Relaxed point defects in CoPAs (P21/c)

Each is one defect in a periodic cell, named by the atoms that it adds and removes. Nearby atoms may have rearranged, and its site needn't be the most stable one. Unless it was free, the lattice is the bulk crystal's, which may come from another functional.

One interstitial P atom (As24Co24P25, charge +2, atomic moments summing to 0.9 μB), relaxed in r2SCAN:
73
Lattice="1.025 0 10.4349 8.0574 -5.6781 -5.2987 8.0574 5.6781 -5.2987" pbc="T T T"
P 10.805 0.74 -7.02
Co 12.84 -0.076 -6.853
Co 10.153 -2.892 -6.399
Co 10.164 2.765 -6.38
P 12.197 -2.091 -6.243
As 14.989 -0.737 -6.089
As 9.267 -0.738 -6.033
As 12.564 0.707 -4.641
P 9.624 -3.595 -4.396
P 9.609 2.065 -4.421
Co 11.674 2.901 -4.283
Co 11.663 -2.785 -4.24
Co 14.708 0.045 -3.853
Co 8.983 0.043 -3.798
P 11.016 -0.78 -3.642
As 8.097 -2.12 -3.406
As 8.103 3.556 -3.434
As 11.327 2.001 -2.205
As 11.37 -3.551 -2.013
As 5.67 -3.575 -1.924
P 14.152 0.736 -1.859
As 5.663 2.111 -1.948
P 8.441 -4.909 -1.79
P 8.441 0.739 -1.792
Co 16.192 -0.05 -1.666
P 2.751 0.793 -1.691
Co 10.478 -0.086 -1.635
Co 4.778 -0.048 -1.561
Co 7.808 -2.897 -1.168
Co 7.817 2.765 -1.179
P 9.767 3.675 -1.131
P 9.841 -2.092 -1.008
P 4.165 -2.079 -0.947
As 12.629 -0.765 -0.852
As 6.921 -0.735 -0.786
As 1.191 -0.703 -0.691
P 11.467 2.856 0.042
As 10.252 0.641 0.633
As 15.937 0.705 0.58
As 4.503 0.742 0.675
P 7.278 -3.601 0.841
P 13.169 1.835 0.799
P 7.289 2.069 0.831
Co 9.312 -2.776 1.003
Co 9.328 2.888 1.021
Co 12.39 -0.034 1.433
Co 6.645 0.055 1.445
Co 0.938 0.06 1.514
P 8.649 -0.785 1.64
P 14.428 -0.802 1.595
P 8.694 4.935 1.625
P 2.979 -0.741 1.65
As 5.757 -2.109 1.829
As 11.473 -2.148 1.801
As 5.772 3.555 1.826
As 11.356 3.836 2.06
As 9.015 -3.56 3.251
As 9.035 2.095 3.251
P 6.136 0.779 3.436
Co 8.141 -0.062 3.636
Co 2.421 -0.023 3.649
Co 5.452 -2.905 4.062
Co 5.478 2.773 4.071
P 7.495 -2.077 4.24
P 7.512 3.592 4.234
As 4.556 -0.655 4.471
As 7.857 0.717 5.868
As 2.145 0.761 5.901
P 4.952 2.095 6.085
Co 6.957 -2.791 6.249
Co 6.986 2.882 6.246
Co 4.304 0.121 6.73
P 6.322 -0.758 6.868

Co in place of one As atom (As23Co25P24, charge +2, atomic moments summing to 2 μB), loosely relaxed in r2SCAN:
72
Lattice="1.025 0 10.4349 8.0574 -5.6781 -5.2987 8.0574 5.6781 -5.2987" pbc="T T T"
P 10.796 0.744 -7.035
Co 12.835 -0.057 -6.864
Co 10.151 -2.901 -6.407
Co 10.171 2.778 -6.425
P 12.196 -2.068 -6.249
As 14.985 -0.725 -6.09
As 9.254 -0.733 -6.015
As 12.568 0.732 -4.625
P 9.807 -3.781 -4.531
P 9.65 2.104 -4.417
Co 11.645 -2.778 -4.23
Co 11.679 2.898 -4.243
Co 9.039 0.109 -3.807
Co 14.704 0.053 -3.843
P 11.049 -0.742 -3.611
As 8.105 3.558 -3.406
Co 7.323 -1.284 -2.869
As 5.683 -3.561 -1.962
As 11.373 -3.553 -1.996
As 11.383 2.119 -1.993
As 5.657 2.123 -1.936
P 8.457 -4.906 -1.773
P 2.735 0.748 -1.752
P 8.497 0.768 -1.759
P 14.17 0.758 -1.834
Co 16.203 -0.056 -1.668
Co 10.499 -0.053 -1.623
Co 4.782 -0.049 -1.563
Co 7.812 2.79 -1.164
Co 7.782 -2.906 -1.131
P 9.818 -2.08 -1.054
P 4.149 -2.083 -0.957
P 9.85 3.602 -1.004
As 1.205 -0.745 -0.77
As 12.64 -0.735 -0.839
As 6.905 -0.704 -0.656
As 10.215 0.731 0.626
As 15.92 0.75 0.57
As 4.508 0.723 0.685
P 7.28 -3.605 0.847
P 12.973 2.068 0.78
P 7.284 2.097 0.855
Co 9.319 -2.779 0.999
Co 9.312 2.9 1.002
Co 12.358 0.04 1.395
Co 0.944 0.087 1.495
Co 6.653 0.067 1.482
P 8.707 -0.764 1.647
P 14.407 -0.758 1.567
P 8.677 4.919 1.618
P 2.993 -0.772 1.693
As 11.475 -2.114 1.772
As 11.455 3.562 1.764
As 5.763 -2.117 1.855
As 5.764 3.57 1.854
As 9.026 -3.563 3.235
As 9.035 2.114 3.24
P 6.111 0.767 3.468
Co 8.146 -0.054 3.622
Co 2.428 -0.049 3.673
Co 5.468 -2.897 4.08
Co 5.48 2.783 4.078
P 7.512 3.599 4.246
P 7.529 -2.088 4.275
As 4.573 -0.73 4.428
As 7.868 0.722 5.826
As 2.137 0.739 5.913
P 4.935 2.086 6.077
Co 6.907 -2.804 6.243
Co 6.978 2.894 6.257
Co 4.28 0.065 6.681
P 6.267 -0.779 6.8

Co in place of one As atom (As23Co25P24, charge +4), loosely relaxed in r2SCAN:
72
Lattice="1.025 0 10.4349 8.0574 -5.6781 -5.2987 8.0574 5.6781 -5.2987" pbc="T T T"
P 10.807 0.756 -7.059
Co 12.835 -0.058 -6.871
Co 10.146 -2.908 -6.402
Co 10.178 2.779 -6.448
P 12.196 -2.062 -6.255
As 9.264 -0.733 -6.075
As 14.977 -0.742 -6.1
As 12.592 0.741 -4.63
P 9.824 -3.781 -4.52
P 9.677 2.09 -4.448
Co 11.674 -2.771 -4.227
Co 11.688 2.898 -4.25
Co 14.718 0.043 -3.845
Co 9.087 0.12 -3.85
P 11.071 -0.733 -3.625
As 8.11 3.55 -3.453
Co 7.15 -0.905 -2.714
As 5.706 -3.582 -1.964
As 11.359 -3.555 -1.953
As 11.382 2.109 -1.995
As 5.646 2.11 -1.914
P 8.451 -4.909 -1.772
P 2.753 0.745 -1.751
P 8.464 0.768 -1.841
P 14.181 0.756 -1.844
Co 16.212 -0.065 -1.664
Co 10.482 -0.051 -1.63
Co 4.786 -0.066 -1.549
Co 7.798 2.772 -1.185
Co 7.757 -2.92 -1.113
P 9.781 -2.064 -1.059
P 4.15 -2.096 -0.961
P 9.831 3.605 -1.006
As 12.629 -0.731 -0.876
As 1.213 -0.752 -0.777
As 6.807 -0.816 -0.572
As 10.218 0.743 0.625
As 15.943 0.76 0.574
As 4.526 0.732 0.721
P 7.3 2.076 0.847
P 12.992 2.067 0.767
P 7.308 -3.633 0.857
Co 9.331 -2.778 1.012
Co 9.31 2.894 0.997
Co 12.366 0.049 1.37
Co 0.956 0.09 1.499
Co 6.67 0.068 1.493
P 8.722 -0.762 1.649
P 14.402 -0.761 1.559
P 8.682 4.903 1.622
As 11.471 -2.106 1.736
P 2.991 -0.781 1.69
As 11.459 3.561 1.748
As 5.76 -2.133 1.849
As 5.773 3.572 1.822
As 9.032 2.116 3.245
As 9.033 -3.576 3.275
P 6.114 0.762 3.487
Co 8.155 -0.058 3.636
Co 2.425 -0.057 3.684
Co 5.47 -2.908 4.066
Co 5.46 2.78 4.086
P 7.497 3.606 4.247
P 7.523 -2.085 4.291
As 4.57 -0.752 4.411
As 2.145 0.732 5.926
As 7.9 0.717 5.871
P 4.939 2.066 6.084
Co 6.908 -2.788 6.256
Co 6.981 2.896 6.262
Co 4.283 0.052 6.672
P 6.255 -0.82 6.806

Co in place of one As atom (As23Co25P24, charge -2, atomic moments summing to 2 μB), loosely relaxed in r2SCAN:
72
Lattice="1.025 0 10.4349 8.0574 -5.6781 -5.2987 8.0574 5.6781 -5.2987" pbc="T T T"
P 10.8 0.752 -7.041
Co 12.839 -0.043 -6.865
Co 10.192 -2.895 -6.434
Co 10.169 2.789 -6.424
P 12.206 -2.077 -6.259
As 14.987 -0.732 -6.084
As 9.273 -0.749 -6.019
As 12.569 0.734 -4.623
P 9.589 -3.464 -4.374
P 9.638 2.097 -4.413
Co 11.703 -2.78 -4.254
Co 11.664 2.908 -4.244
Co 14.706 0.038 -3.829
Co 9.033 0.082 -3.821
P 11.034 -0.765 -3.643
Co 8.158 -2.211 -3.357
As 8.114 3.57 -3.418
As 11.373 -3.559 -2.017
As 5.704 -3.544 -1.958
As 11.367 2.114 -2.005
As 5.664 2.115 -1.949
P 8.45 -4.905 -1.768
P 8.442 0.741 -1.818
P 14.161 0.753 -1.832
Co 16.203 -0.051 -1.656
P 2.752 0.764 -1.737
Co 4.782 -0.053 -1.554
Co 10.473 -0.066 -1.646
Co 7.816 2.776 -1.174
Co 7.775 -2.953 -1.062
P 9.763 -2.114 -1.101
P 4.149 -2.081 -0.952
P 9.849 3.6 -1.006
As 12.62 -0.742 -0.853
As 6.932 -0.769 -0.82
As 1.226 -0.708 -0.729
As 10.204 0.711 0.609
As 15.92 0.767 0.577
As 4.501 0.73 0.678
P 7.29 2.069 0.832
P 12.977 2.073 0.778
P 7.279 -3.614 0.888
Co 9.325 -2.793 1.032
Co 9.318 2.893 1.003
Co 6.652 0.045 1.446
Co 12.355 0.044 1.387
Co 0.925 0.087 1.516
P 8.685 -0.774 1.627
P 14.4 -0.748 1.56
P 8.685 4.921 1.631
P 2.962 -0.741 1.674
As 11.48 -2.128 1.758
As 5.78 3.549 1.837
As 11.473 3.564 1.774
As 5.764 -2.122 1.851
As 9.035 2.115 3.246
As 9.043 -3.553 3.267
P 6.118 0.749 3.452
Co 8.152 -0.057 3.634
Co 2.433 -0.051 3.688
Co 5.451 -2.904 4.061
Co 5.481 2.771 4.069
P 7.511 3.599 4.247
P 7.533 -2.088 4.311
As 4.588 -0.734 4.458
As 2.162 0.734 5.93
As 7.885 0.709 5.886
P 4.949 2.077 6.077
Co 6.905 -2.8 6.252
Co 6.984 2.9 6.252
Co 4.321 0.051 6.691
P 6.373 -0.782 6.887

Co in place of one As atom (As23Co25P24, charge +3, atomic moments summing to 0.8 μB), loosely relaxed in r2SCAN:
72
Lattice="1.025 0 10.4349 8.0574 -5.6781 -5.2987 8.0574 5.6781 -5.2987" pbc="T T T"
P 10.798 0.742 -7.052
Co 12.834 -0.064 -6.867
Co 10.151 -2.915 -6.414
Co 10.173 2.773 -6.44
P 12.196 -2.072 -6.255
As 14.98 -0.743 -6.096
As 9.259 -0.745 -6.049
As 12.584 0.734 -4.627
P 9.811 -3.777 -4.528
P 9.669 2.095 -4.436
Co 11.659 -2.781 -4.233
Co 11.685 2.896 -4.245
Co 14.71 0.046 -3.841
Co 9.078 0.118 -3.841
P 11.062 -0.742 -3.622
As 8.106 3.551 -3.425
Co 7.186 -0.931 -2.747
As 5.696 -3.582 -1.955
As 11.358 -3.55 -1.977
As 11.384 2.117 -1.995
As 5.653 2.111 -1.926
P 8.451 -4.912 -1.774
P 2.75 0.74 -1.751
P 8.486 0.773 -1.83
P 14.177 0.758 -1.839
Co 16.21 -0.061 -1.661
Co 4.787 -0.065 -1.553
Co 10.492 -0.052 -1.631
Co 7.811 2.77 -1.182
Co 7.753 -2.918 -1.113
P 9.784 -2.069 -1.062
P 4.15 -2.099 -0.961
P 9.844 3.604 -1.008
As 12.634 -0.735 -0.858
As 1.215 -0.752 -0.772
As 6.825 -0.813 -0.588
As 10.219 0.741 0.621
As 15.932 0.758 0.578
As 4.523 0.73 0.707
P 7.295 2.085 0.844
P 12.991 2.066 0.773
P 7.297 -3.621 0.861
Co 9.327 -2.771 1.008
Co 9.315 2.901 0.996
Co 12.369 0.042 1.377
Co 0.951 0.09 1.496
Co 6.664 0.069 1.487
P 14.408 -0.761 1.56
P 8.681 4.913 1.621
As 11.474 -2.114 1.741
P 2.989 -0.776 1.687
P 8.72 -0.755 1.655
As 11.459 3.562 1.749
As 5.771 3.564 1.837
As 5.761 -2.13 1.86
As 9.035 2.117 3.243
As 9.03 -3.575 3.265
P 6.109 0.767 3.476
Co 8.147 -0.053 3.632
Co 2.427 -0.054 3.677
Co 5.473 -2.901 4.074
Co 5.471 2.779 4.078
P 7.502 3.604 4.248
P 7.527 -2.084 4.292
As 4.566 -0.738 4.42
As 7.891 0.722 5.843
As 2.14 0.738 5.92
P 4.941 2.072 6.075
Co 6.91 -2.788 6.262
Co 6.981 2.895 6.26
Co 4.285 0.057 6.671
P 6.261 -0.814 6.807

Co in place of one As atom (As23Co25P24, charge +1, atomic moments summing to 3 μB), relaxed in r2SCAN:
72
Lattice="1.025 0 10.4349 8.0574 -5.6781 -5.2987 8.0574 5.6781 -5.2987" pbc="T T T"
P 10.794 0.762 -7.043
Co 12.827 -0.055 -6.857
Co 10.134 -2.878 -6.387
Co 10.171 2.792 -6.433
P 12.17 -2.07 -6.232
As 14.97 -0.742 -6.076
As 9.262 -0.713 -6.026
As 12.574 0.743 -4.62
P 9.637 2.129 -4.422
P 9.53 -3.457 -4.334
Co 11.627 -2.763 -4.224
Co 11.671 2.91 -4.244
Co 14.705 0.046 -3.84
Co 9.064 0.125 -3.815
P 11.061 -0.733 -3.614
As 8.102 3.583 -3.415
Co 7.777 -1.878 -3.21
As 11.365 -3.559 -1.998
As 11.372 2.123 -1.993
As 5.7 -3.575 -1.944
As 5.648 2.127 -1.929
P 8.467 0.773 -1.804
P 14.16 0.76 -1.841
P 8.449 -4.943 -1.747
Co 16.196 -0.053 -1.66
P 2.738 0.78 -1.712
Co 4.77 -0.038 -1.554
Co 10.484 -0.049 -1.623
Co 7.807 2.79 -1.172
Co 7.806 -2.945 -1.111
P 4.145 -2.062 -0.955
P 9.826 -2.083 -1.023
P 9.844 3.609 -1
As 6.926 -0.733 -0.83
As 12.628 -0.737 -0.845
As 1.217 -0.711 -0.734
As 10.202 0.73 0.625
As 15.905 0.729 0.573
As 4.469 0.75 0.686
P 7.279 2.081 0.835
P 12.964 2.072 0.767
P 7.283 -3.61 0.87
Co 9.318 -2.779 1.017
Co 9.31 2.901 1.004
Co 12.348 0.046 1.393
Co 6.642 0.061 1.436
Co 0.913 0.098 1.522
P 8.68 -0.761 1.635
P 14.387 -0.759 1.568
P 8.68 4.92 1.631
P 2.957 -0.741 1.677
As 5.758 -2.101 1.829
As 11.472 -2.118 1.782
As 5.754 3.556 1.845
As 11.467 3.574 1.762
As 9.031 2.121 3.243
As 9.026 -3.557 3.266
P 6.108 0.764 3.448
Co 8.137 -0.045 3.631
Co 2.427 -0.051 3.689
Co 5.451 -2.896 4.061
Co 5.477 2.781 4.077
P 7.505 3.606 4.248
P 7.508 -2.074 4.276
As 4.578 -0.725 4.444
As 2.157 0.738 5.938
As 7.899 0.736 5.874
P 4.945 2.079 6.082
Co 6.918 -2.818 6.237
Co 6.978 2.905 6.258
Co 4.315 0.062 6.696
P 6.375 -0.761 6.888

Co in place of one As atom (As23Co25P24, charge -1, atomic moments summing to 1.2 μB), loosely relaxed in r2SCAN:
72
Lattice="1.025 0 10.4349 8.0574 -5.6781 -5.2987 8.0574 5.6781 -5.2987" pbc="T T T"
P 10.802 0.755 -7.038
Co 12.84 -0.046 -6.862
Co 10.166 -2.892 -6.413
Co 10.172 2.786 -6.426
P 12.191 -2.074 -6.245
As 14.982 -0.739 -6.081
As 9.263 -0.738 -6.016
As 12.57 0.736 -4.624
P 9.585 -3.51 -4.355
P 9.645 2.091 -4.415
Co 11.681 -2.776 -4.238
Co 11.67 2.905 -4.248
Co 14.707 0.04 -3.838
Co 9.025 0.081 -3.806
P 11.04 -0.753 -3.631
Co 8.143 -2.245 -3.399
As 8.108 3.558 -3.411
As 11.381 -3.567 -2.011
As 5.712 -3.548 -1.957
As 11.371 2.116 -2.004
As 5.657 2.122 -1.942
P 8.455 -4.929 -1.761
P 8.446 0.751 -1.802
P 14.163 0.755 -1.839
Co 16.202 -0.051 -1.66
P 2.748 0.768 -1.726
Co 10.478 -0.057 -1.636
Co 4.781 -0.047 -1.555
Co 7.815 2.779 -1.17
Co 7.801 -2.948 -1.096
P 9.79 -2.1 -1.1
P 4.15 -2.074 -0.955
P 9.851 3.6 -1.003
As 6.933 -0.756 -0.822
As 12.624 -0.739 -0.85
As 1.222 -0.716 -0.73
As 10.207 0.721 0.615
As 15.92 0.752 0.575
As 4.494 0.734 0.681
P 7.288 2.072 0.835
P 12.988 2.074 0.772
P 7.286 -3.612 0.869
Co 9.325 -2.788 1.01
Co 9.318 2.896 1.005
Co 6.651 0.048 1.441
Co 12.355 0.045 1.393
Co 0.923 0.068 1.518
P 8.684 -0.769 1.622
P 14.397 -0.752 1.564
P 8.686 4.92 1.631
P 2.966 -0.749 1.677
As 5.766 -2.117 1.838
As 11.474 -2.124 1.767
As 5.772 3.552 1.843
As 11.479 3.563 1.771
As 9.035 2.116 3.244
As 9.04 -3.556 3.252
P 6.117 0.752 3.452
Co 8.149 -0.052 3.63
Co 2.435 -0.056 3.689
Co 5.455 -2.901 4.056
Co 5.483 2.774 4.075
P 7.511 3.602 4.249
P 7.531 -2.08 4.293
As 4.59 -0.733 4.457
As 2.163 0.732 5.931
As 7.877 0.716 5.886
P 4.947 2.075 6.079
Co 6.93 -2.798 6.242
Co 6.98 2.901 6.255
Co 4.315 0.054 6.696
P 6.372 -0.773 6.884

Co in place of one P atom (As24Co25P23, charge +2), relaxed in r2SCAN:
72
Lattice="1.025 0 10.4349 8.0574 -5.6781 -5.2987 8.0574 5.6781 -5.2987" pbc="T T T"
P 10.815 0.76 -7.042
Co 12.844 -0.051 -6.864
Co 10.195 -2.891 -6.388
Co 10.17 2.772 -6.429
P 12.231 -2.061 -6.255
As 9.285 -0.74 -6.057
As 14.986 -0.743 -6.098
As 12.563 0.735 -4.617
P 9.641 2.073 -4.421
Co 11.691 -2.748 -4.259
Co 9.499 -3.568 -4.233
Co 11.673 2.883 -4.24
Co 14.72 0.054 -3.865
Co 8.988 0.068 -3.807
P 11.033 -0.754 -3.625
As 8.072 -2.088 -3.411
As 8.095 3.524 -3.425
As 11.306 -3.568 -2.043
As 11.382 2.107 -1.984
As 5.675 -3.571 -1.941
P 14.184 0.757 -1.855
As 5.668 2.098 -1.942
P 8.457 -4.932 -1.793
P 8.459 0.76 -1.785
Co 16.217 -0.057 -1.667
P 2.758 0.766 -1.7
Co 4.779 -0.063 -1.554
Co 10.492 -0.054 -1.607
Co 7.823 -2.9 -1.167
Co 7.821 2.773 -1.178
P 4.144 -2.086 -0.954
P 9.846 -2.06 -0.99
P 9.851 3.592 -0.997
As 12.645 -0.737 -0.869
As 1.218 -0.747 -0.752
As 6.932 -0.74 -0.801
As 10.212 0.738 0.638
As 15.98 0.756 0.574
As 4.457 0.733 0.684
P 7.296 -3.604 0.837
P 7.292 2.064 0.831
P 13.001 2.079 0.774
Co 9.329 -2.781 1.021
Co 9.32 2.89 1.012
Co 6.644 0.047 1.432
Co 12.375 0.058 1.377
Co 0.912 -0.043 1.535
P 8.678 -0.765 1.621
P 14.405 -0.757 1.562
P 8.69 4.909 1.621
As 11.482 -2.107 1.749
P 2.966 -0.794 1.675
As 5.767 -2.114 1.808
As 5.787 3.58 1.805
As 11.473 3.566 1.765
As 9.065 -3.552 3.289
As 9.034 2.109 3.261
P 6.104 0.756 3.438
Co 8.151 -0.053 3.637
Co 2.43 -0.067 3.685
Co 5.447 2.775 4.034
Co 5.476 -2.9 4.061
P 7.502 -2.069 4.238
P 7.489 3.6 4.228
As 4.585 -0.737 4.433
As 2.163 0.734 5.936
As 7.854 0.739 5.883
P 4.934 2.07 6.061
Co 6.97 -2.772 6.246
Co 6.968 2.899 6.24
Co 4.299 0.055 6.692
P 6.323 -0.762 6.863

Co in place of one P atom (As24Co25P23, charge -2, atomic moments summing to 3.8 μB), relaxed in r2SCAN:
72
Lattice="1.025 0 10.4349 8.0574 -5.6781 -5.2987 8.0574 5.6781 -5.2987" pbc="T T T"
P 10.803 0.762 -7.045
Co 12.834 -0.051 -6.865
Co 10.189 -2.848 -6.585
Co 10.169 2.784 -6.418
P 12.173 -2.087 -6.238
As 9.288 -0.738 -6.057
As 14.977 -0.735 -6.088
Co 9.178 -3.625 -4.648
As 12.551 0.723 -4.618
P 9.63 2.076 -4.413
Co 11.736 -2.748 -4.217
Co 11.666 2.893 -4.236
Co 14.711 0.054 -3.851
Co 8.991 0.071 -3.794
P 11.024 -0.78 -3.622
As 8.089 -2.068 -3.352
As 8.079 3.515 -3.397
As 11.325 -3.559 -2.059
As 5.659 -3.56 -1.951
As 11.367 2.115 -1.995
As 5.649 2.126 -1.936
P 8.451 -4.922 -1.788
P 8.45 0.757 -1.786
P 14.165 0.756 -1.845
Co 16.191 -0.054 -1.665
P 2.744 0.791 -1.737
Co 4.772 -0.053 -1.553
Co 10.483 -0.054 -1.611
Co 7.815 2.764 -1.16
Co 7.795 -2.892 -1.149
P 9.84 -2.084 -0.992
P 9.843 3.591 -0.991
P 4.139 -2.076 -0.944
As 12.636 -0.739 -0.866
As 6.918 -0.727 -0.783
As 1.223 -0.709 -0.723
As 10.207 0.727 0.63
As 15.962 0.737 0.569
As 4.454 0.756 0.675
P 7.281 2.076 0.841
P 12.995 2.085 0.779
P 7.281 -3.594 0.852
Co 9.308 -2.774 1.009
Co 9.323 2.894 1.018
Co 6.641 0.055 1.445
Co 12.368 0.06 1.371
P 8.673 -0.756 1.632
P 14.395 -0.764 1.578
Co 0.923 -0.062 1.566
P 8.684 4.922 1.63
As 11.476 -2.104 1.697
P 2.966 -0.771 1.69
As 5.761 -2.116 1.837
As 5.779 3.565 1.832
As 11.477 3.566 1.78
As 9.032 -3.558 3.297
As 9.027 2.12 3.258
P 6.097 0.761 3.441
Co 8.139 -0.048 3.64
Co 2.422 -0.06 3.698
Co 5.465 -2.895 4.072
Co 5.471 2.775 4.054
P 7.494 -2.067 4.243
P 7.494 3.595 4.247
As 4.576 -0.723 4.448
As 2.148 0.736 5.931
As 7.857 0.727 5.876
P 4.929 2.073 6.048
Co 6.951 -2.766 6.249
Co 6.958 2.884 6.255
Co 4.302 0.052 6.684
P 6.333 -0.753 6.871

Co in place of one P atom (As24Co25P23, charge +1, atomic moments summing to 3.1 μB), loosely relaxed in r2SCAN:
72
Lattice="1.025 0 10.4349 8.0574 -5.6781 -5.2987 8.0574 5.6781 -5.2987" pbc="T T T"
P 10.801 0.752 -7.044
Co 12.835 -0.053 -6.872
Co 10.171 -2.897 -6.411
Co 10.167 2.771 -6.434
P 12.214 -2.077 -6.242
As 9.274 -0.742 -6.052
As 14.968 -0.747 -6.096
As 12.573 0.738 -4.63
P 9.641 2.068 -4.431
Co 11.671 2.888 -4.253
Co 11.81 -2.727 -4.229
Co 9.672 -3.558 -3.957
Co 14.729 0.06 -3.862
Co 9 0.059 -3.812
P 11.061 -0.746 -3.622
As 8.02 -2.071 -3.426
As 8.084 3.503 -3.426
As 11.305 -3.563 -2.02
As 5.656 2.108 -1.954
As 11.374 2.114 -2.007
As 5.668 -3.575 -1.942
P 14.176 0.762 -1.857
P 8.442 -4.947 -1.805
P 8.455 0.751 -1.792
Co 16.208 -0.05 -1.675
P 2.75 0.766 -1.7
Co 4.775 -0.062 -1.566
Co 10.489 -0.053 -1.62
Co 7.815 -2.91 -1.171
Co 7.815 2.771 -1.177
P 4.138 -2.084 -0.96
P 9.847 -2.061 -0.984
P 9.849 3.592 -1.003
As 12.64 -0.727 -0.86
As 6.927 -0.74 -0.812
As 1.209 -0.747 -0.74
As 10.214 0.733 0.625
As 15.95 0.739 0.571
As 4.484 0.737 0.669
P 7.295 -3.597 0.841
P 7.305 2.06 0.828
P 12.989 2.077 0.766
Co 9.324 -2.78 1.008
Co 9.324 2.893 1
Co 6.648 0.045 1.433
Co 12.363 0.055 1.384
Co 0.897 -0.062 1.517
P 8.68 -0.763 1.618
P 14.397 -0.755 1.553
P 8.698 4.921 1.618
P 2.966 -0.781 1.664
As 5.765 -2.116 1.821
As 11.471 -2.116 1.759
As 5.842 3.585 1.826
As 11.475 3.563 1.768
As 9.03 2.111 3.241
As 9.056 -3.557 3.284
P 6.103 0.753 3.435
Co 8.141 -0.052 3.625
Co 2.416 -0.066 3.67
Co 5.457 2.782 4.032
Co 5.47 -2.897 4.061
P 7.497 -2.072 4.228
P 7.493 3.604 4.227
As 4.573 -0.731 4.441
As 2.156 0.732 5.924
As 7.855 0.73 5.862
P 4.936 2.071 6.066
Co 6.953 -2.769 6.239
Co 6.96 2.892 6.228
Co 4.293 0.057 6.692
P 6.318 -0.754 6.854

Co in place of one P atom (As24Co25P23, charge -1, atomic moments summing to 1.1 μB), relaxed in r2SCAN:
72
Lattice="1.025 0 10.4349 8.0574 -5.6781 -5.2987 8.0574 5.6781 -5.2987" pbc="T T T"
P 10.808 0.751 -7.033
Co 12.838 -0.056 -6.855
Co 10.167 -2.867 -6.576
Co 10.176 2.774 -6.417
P 12.164 -2.096 -6.219
As 14.983 -0.731 -6.085
As 9.282 -0.756 -6.044
Co 8.691 -3.51 -4.854
As 12.558 0.726 -4.615
P 9.643 2.078 -4.412
Co 11.768 -2.744 -4.195
Co 11.668 2.895 -4.238
Co 9.006 0.064 -3.786
Co 14.713 0.052 -3.85
P 11.046 -0.778 -3.605
As 8.106 3.537 -3.399
As 8.11 -2.071 -3.301
As 11.329 -3.56 -2.058
As 11.373 2.118 -1.999
As 5.677 -3.57 -1.941
As 5.652 2.126 -1.93
P 8.458 -4.913 -1.787
P 8.46 0.761 -1.776
P 14.164 0.759 -1.849
Co 16.189 -0.067 -1.672
P 2.751 0.779 -1.729
Co 4.783 -0.056 -1.555
Co 10.49 -0.047 -1.607
Co 7.825 2.777 -1.16
Co 7.813 -2.893 -1.128
P 9.862 -2.08 -0.988
P 9.853 3.601 -0.992
P 4.148 -2.081 -0.948
As 12.639 -0.736 -0.857
As 6.926 -0.726 -0.774
As 1.23 -0.722 -0.728
As 10.218 0.732 0.632
As 15.929 0.69 0.567
As 4.462 0.758 0.682
P 7.292 2.077 0.841
P 13.013 2.081 0.78
P 7.282 -3.597 0.85
Co 9.328 -2.771 1.005
Co 9.329 2.894 1.014
Co 6.648 0.057 1.448
Co 12.371 0.056 1.384
Co 0.917 -0.019 1.548
P 8.685 -0.751 1.628
P 14.381 -0.784 1.596
P 8.691 4.922 1.626
As 11.483 -2.109 1.713
P 2.959 -0.76 1.676
As 5.764 -2.114 1.838
As 5.787 3.565 1.844
As 11.491 3.562 1.782
As 9 -3.573 3.246
As 9.038 2.112 3.253
P 6.102 0.759 3.447
Co 8.146 -0.052 3.637
Co 2.425 -0.055 3.689
Co 5.464 -2.898 4.071
Co 5.473 2.773 4.067
P 7.495 -2.072 4.233
P 7.498 3.589 4.244
As 4.58 -0.727 4.452
As 2.163 0.73 5.923
As 7.869 0.732 5.872
P 4.944 2.066 6.058
Co 6.987 -2.773 6.25
Co 6.972 2.893 6.261
Co 4.317 0.046 6.692
P 6.354 -0.755 6.872

As in place of one Co atom (As25Co23P24, charge +2), relaxed in r2SCAN:
72
Lattice="1.025 0 10.4349 8.0574 -5.6781 -5.2987 8.0574 5.6781 -5.2987" pbc="T T T"
P 10.811 0.761 -7.04
Co 12.845 -0.052 -6.874
Co 10.157 -2.899 -6.425
Co 10.167 2.773 -6.434
P 12.204 -2.068 -6.257
As 14.98 -0.749 -6.08
As 9.276 -0.72 -6.045
As 12.567 0.74 -4.628
P 9.654 -3.408 -4.409
P 9.648 2.066 -4.423
Co 11.689 -2.765 -4.239
Co 11.674 2.902 -4.223
Co 14.705 0.052 -3.856
Co 8.999 0.057 -3.797
P 11.044 -0.741 -3.622
As 8.069 -2.091 -3.389
As 8.057 3.382 -3.371
As 11.373 -3.558 -1.983
As 11.378 2.101 -1.991
As 5.67 -3.559 -1.943
P 14.143 0.761 -1.857
As 5.651 2.109 -1.948
P 8.461 0.741 -1.777
P 2.741 0.758 -1.753
Co 16.178 -0.057 -1.716
P 8.494 -4.905 -1.577
Co 4.766 -0.061 -1.559
Co 10.491 -0.057 -1.616
Co 7.831 2.763 -1.162
Co 7.824 -2.878 -1.147
P 4.142 -2.091 -0.952
P 9.858 -2.069 -0.992
P 9.873 3.585 -0.989
As 12.631 -0.733 -0.851
As 6.922 -0.73 -0.775
As 15.745 0.756 0.442
As 10.209 0.728 0.623
As 4.514 0.744 0.671
P 7.288 -3.597 0.842
P 7.291 2.071 0.844
P 12.98 2.079 0.775
Co 9.32 -2.773 1.015
Co 9.318 2.89 0.997
Co 12.351 0.051 1.391
P 14.373 -0.763 1.546
As 0.832 0.057 1.475
Co 6.662 0.057 1.453
P 8.691 -0.754 1.626
P 8.681 4.906 1.604
As 11.482 -2.107 1.771
P 3.185 -0.797 1.811
As 5.776 3.571 1.832
As 11.465 3.565 1.771
As 5.781 -2.111 1.851
As 9.021 -3.552 3.24
As 9.028 2.108 3.235
P 6.126 0.766 3.452
Co 8.149 -0.055 3.632
Co 2.482 -0.061 3.721
Co 5.473 -2.894 4.069
Co 5.473 2.78 4.065
P 7.508 -2.071 4.242
P 7.5 3.59 4.213
As 4.637 -0.742 4.471
As 7.862 0.716 5.864
As 2.159 0.746 5.971
P 4.943 2.08 6.074
Co 6.947 -2.77 6.243
Co 6.97 2.893 6.231
Co 4.311 0.058 6.667
P 6.329 -0.76 6.87
As 2.213 -0.77 9.478
